Relaxed surfaces of YbRh2Ge2 (P4/nmm)

Miller indices refer to the conventional cell with roughly a = 4.1 Å, c = 10.0 Å. A slab's termination, or an adsorbate's site, needn't be the most stable one. Unless it was free, the lattice is the bulk crystal's, which may come from another functional.

A (112) slab (20 Ge, 20 Rh and 10 Yb atoms), relaxed in PBEsol with the first 14 atoms held:
50
Lattice="5.8695 0 0 0 11.6134 0 0 0 26.5904" pbc="T T F"
Ge 2.935 5.3 11.372
Rh 2.935 11.109 11.373
Rh 0 1.735 12.685
Ge 0 7.544 12.686
Yb 2.935 2.777 13.295
Rh 1.467 5.68 13.295
Rh 4.402 5.68 13.295
Yb 2.935 8.584 13.295
Ge 1.467 11.487 13.295
Ge 4.402 11.487 13.295
Ge 0 3.817 13.904
Rh 0 9.626 13.906
Rh 2.935 0.251 15.217
Ge 2.935 6.06 15.218
Ge 3.913 2.731 7.516
Ge 5.753 10.687 7.827
Ge 1.497 3.048 8.16
Rh 5.441 4.445 8.246
Yb 2.838 5.984 8.324
Rh 4.372 8.809 8.44
Yb 2.8 11.536 8.375
Rh 1.331 8.844 8.472
Rh 5.634 1.388 8.664
Ge 5.806 6.827 8.697
Rh 3.202 3.303 9.975
Ge 2.891 8.99 10.273
Ge 1.498 1.504 10.651
Rh 1.403 7.091 10.74
Ge 4.42 1.364 10.752
Rh 4.415 7.106 10.75
Yb 5.847 10.112 10.789
Yb 0.087 4.268 10.881
Yb 0.087 7.092 15.709
Yb 5.847 1.249 15.802
Rh 4.415 4.255 15.84
Ge 4.42 9.997 15.838
Rh 1.403 4.27 15.851
Ge 1.498 9.857 15.94
Ge 2.891 2.37 16.317
Rh 3.202 8.057 16.615
Ge 5.806 4.534 17.893
Rh 5.634 9.973 17.926
Rh 1.331 2.517 18.119
Rh 4.372 2.552 18.15
Yb 2.8 11.438 18.216
Yb 2.838 5.376 18.266
Rh 5.441 6.916 18.345
Ge 1.497 8.313 18.43
Ge 5.753 0.674 18.764
Ge 3.913 8.63 19.075

A (103) slab (16 Ge, 16 Rh and 8 Yb atoms), relaxed in PBEsol:
40
Lattice="4.1504 0 0 0 15.9828 0 0 0 24.3478" pbc="T T F"
Ge 3.113 2.6 7.523
Rh 3.113 0.158 7.768
Ge 1.038 7.915 7.97
Rh 1.038 10.323 8.004
Yb 3.113 5.612 8.442
Yb 1.038 13.59 8.448
Rh 1.038 3.319 8.486
Ge 3.113 11.221 8.66
Ge 1.038 0.862 8.794
Rh 3.113 8.687 9.007
Ge 3.113 15.252 10.018
Rh 1.038 7.077 10.291
Ge 1.038 4.636 10.511
Rh 3.113 12.826 10.502
Yb 3.113 2.323 10.844
Yb 1.038 10.307 10.876
Rh 1.038 15.937 11.1
Ge 3.113 7.929 11.304
Rh 3.113 5.469 11.531
Ge 1.038 13.539 11.62
Ge 3.113 11.777 12.728
Rh 1.038 3.864 12.816
Ge 1.038 1.404 13.044
Rh 3.113 9.378 13.248
Yb 1.038 7.01 13.504
Yb 3.113 15.008 13.472
Ge 3.113 4.696 13.837
Rh 1.038 12.489 13.846
Rh 3.113 2.256 14.057
Ge 1.038 10.064 14.329
Rh 1.038 0.646 15.341
Ge 3.113 8.47 15.554
Ge 1.038 14.095 15.687
Yb 1.038 3.72 15.905
Rh 3.113 6.014 15.862
Yb 3.113 11.725 15.899
Rh 3.113 14.993 16.344
Ge 3.113 1.418 16.378
Rh 1.038 9.175 16.58
Ge 1.038 6.733 16.825

A (100) slab (12 Ge, 12 Rh and 6 Yb atoms), relaxed in PBEsol:
30
Lattice="4.1504 0 0 0 10.021 0 0 0 25.6159" pbc="T T F"
Ge 1.038 5.156 7.379
Rh 3.113 6.446 7.44
Ge 3.113 8.843 7.669
Yb 3.113 2.355 7.865
Rh 1.038 10.013 7.934
Rh 1.038 3.775 9.48
Ge 3.113 5.132 9.479
Yb 1.038 7.494 9.659
Rh 3.113 0.034 9.838
Ge 1.038 1.369 9.898
Ge 1.038 4.926 11.669
Rh 3.113 6.2 11.716
Yb 3.113 2.629 11.8
Ge 3.113 8.629 11.825
Rh 1.038 9.954 11.828
Rh 3.113 0.067 13.788
Ge 1.038 1.392 13.791
Yb 1.038 7.392 13.816
Rh 1.038 3.821 13.899
Ge 3.113 5.095 13.947
Ge 3.113 8.652 15.718
Rh 1.038 9.987 15.778
Yb 3.113 2.527 15.957
Ge 1.038 4.889 16.137
Rh 3.113 6.246 16.136
Rh 3.113 0.008 17.682
Yb 1.038 7.666 17.751
Ge 1.038 1.178 17.947
Rh 1.038 3.575 18.176
Ge 3.113 4.865 18.237

A (102) slab (16 Ge, 16 Rh and 8 Yb atoms), relaxed in PBEsol with the first 13 atoms held:
40
Lattice="4.1504 0 0 0 13.0124 0 0 0 28.025" pbc="T T F"
Ge 3.113 0.549 12.414
Yb 3.113 3.802 12.414
Rh 3.113 7.055 12.414
Rh 1.038 1.548 13.242
Rh 3.113 11.239 13.185
Rh 1.038 5.732 14.012
Yb 1.038 8.985 14.013
Ge 1.038 12.238 14.012
Ge 1.038 3.407 14.781
Ge 3.113 6.733 14.842
Yb 3.113 1.154 15.61
Rh 3.113 4.408 15.611
Ge 3.113 10.914 15.611
Yb 1.038 1.29 8.037
Rh 1.038 11.16 8.021
Ge 1.038 8.769 8.415
Ge 3.113 12.147 8.562
Ge 3.113 3.453 8.882
Rh 3.113 9.706 9.275
Yb 3.113 6.546 9.377
Rh 1.038 4.348 9.786
Rh 3.113 1.153 10.025
Rh 1.038 8.342 10.846
Yb 1.038 11.701 10.839
Ge 1.038 2.155 10.887
Ge 1.038 5.995 11.593
Ge 3.113 9.387 11.655
Rh 3.113 8.585 16.399
Rh 1.038 11.827 16.47
Rh 1.038 3.117 17.173
Yb 1.038 6.286 17.199
Ge 1.038 9.498 17.284
Ge 1.038 0.702 18.013
Ge 3.113 4.078 18.055
Rh 3.113 1.709 18.461
Yb 3.113 11.476 18.663
Ge 3.113 8.263 18.861
Rh 3.113 5.963 19.574
Rh 1.038 9.243 19.663
Ge 1.038 6.872 20.366
